Relaxed crystal structures

Th2Pt2Au (P4/mbm), relaxed in r2SCAN:
{"group": "P4/mbm", "cell": {"a": 7.825, "c": 3.801}, "sites": [["Th", "4g", 0.1749, 0.6749, 0], ["Pt", "4h", 0.371, 0.871, 0.5], ["Au", "2b", 0, 0, 0.5]]}

Th2Au2In (P4/mbm), relaxed in r2SCAN:
{"group": "P4/mbm", "cell": {"a": 8.049, "c": 3.967}, "sites": [["Th", "4g", 0.1761, 0.6761, 0], ["Au", "4h", 0.3742, 0.8742, 0.5], ["In", "2b", 0, 0, 0.5]]}

Th2Au2Hg (P4/mbm), relaxed in r2SCAN:
{"group": "P4/mbm", "cell": {"a": 8.033, "c": 3.944}, "sites": [["Th", "4g", 0.1756, 0.6756, 0], ["Au", "4h", 0.3736, 0.8736, 0.5], ["Hg", "2b", 0, 0, 0.5]]}

Th2Au2Sn (P4/mbm), relaxed in r2SCAN:
{"group": "P4/mbm", "cell": {"a": 7.718, "c": 4.29}, "sites": [["Th", "4g", 0.1736, 0.6736, 0], ["Au", "4h", 0.3715, 0.8715, 0.5], ["Sn", "2b", 0, 0, 0.5]]}

Th2Au3 (P4/mbm), relaxed in r2SCAN:
{"group": "P4/mbm", "cell": {"a": 7.832, "c": 4.024}, "sites": [["Th", "4g", 0.1759, 0.6759, 0], ["Au", "4h", 0.3719, 0.8719, 0.5], ["Au", "2b", 0, 0, 0.5]]}

Th2Cu2Au (P4/mbm), relaxed in r2SCAN:
{"group": "P4/mbm", "cell": {"a": 7.178, "c": 4.174}, "sites": [["Th", "4g", 0.1735, 0.6735, 0], ["Cu", "4h", 0.3769, 0.8769, 0.5], ["Au", "2b", 0, 0, 0.5]]}

Th2Pd2Au (P4/mbm), relaxed in r2SCAN:
{"group": "P4/mbm", "cell": {"a": 7.735, "c": 3.847}, "sites": [["Th", "4g", 0.1785, 0.6785, 0], ["Pd", "4h", 0.3732, 0.8732, 0.5], ["Au", "2b", 0, 0, 0.5]]}
